Relaxed structures from a DFT study of the surface groups on α-cristobalite SiO2(101) with 4.9 F per nm²

They can include metastable forms, forms that only their symmetry keeps from distorting, and reference structures, such as a clean host or a free molecule. Many lattices were held, and may come from another functional. Learned potentials proposed many of the starting structures, and made any amorphous part.

A slab (8 F, 8 H, 56 O and 32 Si atoms), relaxed in r2SCAN+rVV10 with the first 40 atoms held:
104
Lattice="12.8567 0 0 -2.0524 12.6918 0 0 0 18" pbc="T T F"
H 7.08 2.814 4.75
H 3.353 5.987 4.75
H -0.375 9.16 4.75
H 8.755 12.333 4.75
H 1.73 0.184 5.224
H 10.859 3.357 5.224
H 7.132 6.53 5.224
H 3.405 9.703 5.224
O 5.86 1.102 6.082
Si 6.589 2.542 6.105
O 2.133 4.275 6.082
Si 2.862 5.715 6.105
O 11.262 7.448 6.082
Si -0.866 8.888 6.105
O 7.535 10.621 6.082
Si 8.264 12.061 6.105
O 9.266 0.518 6.524
O 5.539 3.691 6.524
O 1.812 6.864 6.524
O 10.941 10.037 6.524
Si 2.254 0.294 6.593
O 0 2.816 6.648
Si 11.383 3.467 6.593
O 9.129 5.989 6.648
Si 7.656 6.64 6.593
O 5.402 9.162 6.648
Si 3.929 9.813 6.593
O 1.675 12.335 6.648
O 2.383 1.84 7.04
O 11.512 5.013 7.04
O 7.785 8.186 7.04
O 4.058 11.358 7.04
Si 5.232 0.017 7.095
Si 1.505 3.19 7.095
Si 10.634 6.363 7.095
Si 6.907 9.536 7.095
O 7.806 2.577 7.164
O 4.078 5.75 7.164
O 0.351 8.923 7.164
O 9.48 12.096 7.164
Si 9.104 1.719 7.596
O 10.408 2.674 7.617
Si 5.377 4.891 7.596
O 6.681 5.847 7.617
Si 1.649 8.064 7.596
O 2.954 9.02 7.617
Si 10.779 11.237 7.596
O -0.773 12.193 7.617
O 5.264 0.647 8.583
O 1.537 3.82 8.583
O 10.666 6.993 8.583
O 6.939 10.166 8.583
O 8.9 1.124 9.082
O 5.173 4.297 9.082
O 1.446 7.47 9.081
O 10.575 10.643 9.081
Si 4.71 0.372 10.073
O 0.238 2.109 10.063
Si 0.982 3.544 10.072
O 9.367 5.283 10.064
Si 10.111 6.718 10.073
O 5.64 8.456 10.066
Si 6.385 9.891 10.073
O 1.914 11.629 10.065
O 3.665 1.531 10.481
O -0.063 4.703 10.481
O 9.067 7.877 10.482
O 5.34 11.05 10.481
O 10.982 0.617 10.637
Si 9.512 1.279 10.572
O 7.254 3.789 10.638
Si 5.784 4.451 10.572
O 3.527 6.962 10.637
Si 2.057 7.624 10.572
O -0.2 10.135 10.637
Si -1.67 10.797 10.572
O 9.658 2.833 10.985
O 5.931 6.006 10.985
O 2.203 9.178 10.986
O -1.523 12.352 10.985
O 5.923 0.411 11.136
Si 12.491 0.993 11.055
O 2.195 3.583 11.136
Si 8.763 4.167 11.055
O 11.325 6.756 11.136
Si 5.035 7.339 11.056
O 7.598 9.93 11.136
Si 1.308 10.512 11.056
Si 3.501 2.734 11.547
Si -0.226 5.907 11.547
Si 8.904 9.081 11.547
Si 5.176 12.254 11.547
O 8.529 0.507 11.587
O 4.801 3.68 11.587
O 1.075 6.852 11.586
O 10.205 10.025 11.587
F 12.528 1.564 12.52
F 8.8 4.737 12.521
F 5.071 7.909 12.522
F 1.344 11.082 12.522
F 3.294 2.143 12.984
F -0.433 5.316 12.984
F 8.697 8.489 12.984
F 4.969 11.662 12.984

A slab (8 F, 8 H, 56 O and 32 Si atoms), relaxed in rev-vdW-DF2 with the first 40 atoms held:
104
Lattice="12.8567 0 0 -2.0524 12.6918 0 0 0 18" pbc="T T F"
H 7.08 2.814 4.75
H 3.353 5.987 4.75
H -0.375 9.16 4.75
H 8.755 12.333 4.75
H 1.73 0.184 5.224
H 10.859 3.357 5.224
H 7.132 6.53 5.224
H 3.405 9.703 5.224
O 5.86 1.102 6.082
Si 6.589 2.542 6.105
O 2.133 4.275 6.082
Si 2.862 5.715 6.105
O 11.262 7.448 6.082
Si -0.866 8.888 6.105
O 7.535 10.621 6.082
Si 8.264 12.061 6.105
O 9.266 0.518 6.524
O 5.539 3.691 6.524
O 1.812 6.864 6.524
O 10.941 10.037 6.524
Si 2.254 0.294 6.593
O 0 2.816 6.648
Si 11.383 3.467 6.593
O 9.129 5.989 6.648
Si 7.656 6.64 6.593
O 5.402 9.162 6.648
Si 3.929 9.813 6.593
O 1.675 12.335 6.648
O 2.383 1.84 7.04
O 11.512 5.013 7.04
O 7.785 8.186 7.04
O 4.058 11.358 7.04
Si 5.232 0.017 7.095
Si 1.505 3.19 7.095
Si 10.634 6.363 7.095
Si 6.907 9.536 7.095
O 7.806 2.577 7.164
O 4.078 5.75 7.164
O 0.351 8.923 7.164
O 9.48 12.096 7.164
Si 9.105 1.714 7.618
O 10.418 2.675 7.65
Si 5.378 4.887 7.618
O 6.69 5.848 7.65
Si 1.651 8.06 7.618
O 2.963 9.021 7.65
Si 10.78 11.233 7.618
O -0.764 12.194 7.65
O 5.267 0.658 8.595
O 1.54 3.831 8.595
O 10.669 7.004 8.595
O 6.942 10.177 8.595
O 8.887 1.105 9.109
O 5.16 4.278 9.109
O 1.433 7.451 9.109
O 10.562 10.624 9.109
Si 4.693 0.376 10.089
O 0.229 2.097 10.073
Si 0.965 3.549 10.089
O 9.358 5.27 10.074
Si 10.095 6.722 10.089
O 5.631 8.443 10.074
Si 6.368 9.895 10.089
O 1.904 11.615 10.074
O 3.624 1.535 10.489
O -0.103 4.708 10.489
O 9.026 7.881 10.489
O 5.299 11.054 10.489
Si 9.516 1.255 10.607
Si 5.789 4.428 10.607
Si 2.061 7.601 10.607
Si -1.666 10.774 10.607
O 10.987 0.563 10.669
O 7.26 3.736 10.669
O 3.532 6.909 10.669
O -0.195 10.082 10.669
O 9.696 2.819 11.024
O 5.969 5.992 11.024
O 2.242 9.165 11.024
O -1.485 12.338 11.024
Si 12.499 0.976 11.091
Si 8.772 4.148 11.091
Si 5.045 7.321 11.091
Si 1.317 10.494 11.091
O 5.898 0.435 11.18
O 2.171 3.607 11.18
O 11.3 6.78 11.18
O 7.573 9.954 11.18
O 8.523 0.497 11.642
Si 3.476 2.731 11.585
O 4.796 3.67 11.642
Si -0.252 5.903 11.585
O 1.068 6.843 11.642
Si 8.878 9.077 11.585
O 10.198 10.016 11.642
Si 5.151 12.25 11.585
F 12.533 1.56 12.568
F 8.805 4.732 12.568
F 5.078 7.905 12.568
F 1.35 11.078 12.568
F 3.258 2.117 13.028
F -0.469 5.29 13.028
F 8.66 8.463 13.028
F 4.933 11.636 13.028

A slab (8 F, 8 H, 56 O and 32 Si atoms), relaxed in PBEsol with the first 40 atoms held:
104
Lattice="12.8567 0 0 -2.0524 12.6918 0 0 0 18" pbc="T T F"
H 7.08 2.814 4.75
H 3.353 5.987 4.75
H -0.375 9.16 4.75
H 8.755 12.333 4.75
H 1.73 0.184 5.224
H 10.859 3.357 5.224
H 7.132 6.53 5.224
H 3.405 9.703 5.224
O 5.86 1.102 6.082
Si 6.589 2.542 6.105
O 2.133 4.275 6.082
Si 2.862 5.715 6.105
O 11.262 7.448 6.082
Si -0.866 8.888 6.105
O 7.535 10.621 6.082
Si 8.264 12.061 6.105
O 9.266 0.518 6.524
O 5.539 3.691 6.524
O 1.812 6.864 6.524
O 10.941 10.037 6.524
Si 2.254 0.294 6.593
O 0 2.816 6.648
Si 11.383 3.467 6.593
O 9.129 5.989 6.648
Si 7.656 6.64 6.593
O 5.402 9.162 6.648
Si 3.929 9.813 6.593
O 1.675 12.335 6.648
O 2.383 1.84 7.04
O 11.512 5.013 7.04
O 7.785 8.186 7.04
O 4.058 11.358 7.04
Si 5.232 0.017 7.095
Si 1.505 3.19 7.095
Si 10.634 6.363 7.095
Si 6.907 9.536 7.095
O 7.806 2.577 7.164
O 4.078 5.75 7.164
O 0.351 8.923 7.164
O 9.48 12.096 7.164
Si 9.107 1.717 7.611
O 10.416 2.676 7.638
Si 5.38 4.89 7.611
O 6.689 5.848 7.638
Si 1.652 8.063 7.611
O 2.961 9.021 7.638
Si 10.782 11.236 7.611
O -0.766 12.194 7.638
O 5.264 0.641 8.597
O 1.537 3.814 8.597
O 10.666 6.987 8.597
O 6.939 10.16 8.597
O 8.9 1.128 9.108
O 5.173 4.301 9.108
O 1.445 7.474 9.108
O 10.575 10.647 9.108
Si 4.709 0.373 10.098
O 0.232 2.107 10.105
Si 0.982 3.546 10.098
O 9.361 5.28 10.105
Si 10.111 6.719 10.098
O 5.634 8.453 10.106
Si 6.384 9.892 10.098
O 1.907 11.626 10.106
O 3.656 1.539 10.5
O -0.071 4.712 10.5
O 9.058 7.886 10.5
O 5.331 11.059 10.5
Si 9.515 1.28 10.608
Si 5.788 4.453 10.608
Si 2.06 7.626 10.608
Si -1.667 10.799 10.608
O 10.984 0.596 10.679
O 7.256 3.769 10.679
O 3.529 6.941 10.679
O -0.198 10.115 10.679
O 9.68 2.836 11.04
O 5.953 6.009 11.04
O 2.225 9.181 11.04
O -1.502 12.354 11.04
Si 12.491 0.992 11.114
Si 8.763 4.165 11.114
Si 5.036 7.338 11.114
Si 1.309 10.511 11.114
O 5.92 0.429 11.174
O 2.193 3.602 11.175
O 11.322 6.775 11.175
O 7.595 9.948 11.175
O 8.532 0.514 11.638
Si 3.498 2.736 11.585
O 4.804 3.686 11.638
Si -0.229 5.909 11.585
O 1.077 6.859 11.638
Si 8.901 9.082 11.585
O 10.206 10.033 11.638
Si 5.173 12.255 11.585
F 12.521 1.557 12.592
F 8.793 4.73 12.592
F 5.065 7.902 12.592
F 1.338 11.075 12.592
F 3.285 2.139 13.029
F -0.442 5.311 13.029
F 8.688 8.485 13.029
F 4.96 11.658 13.029
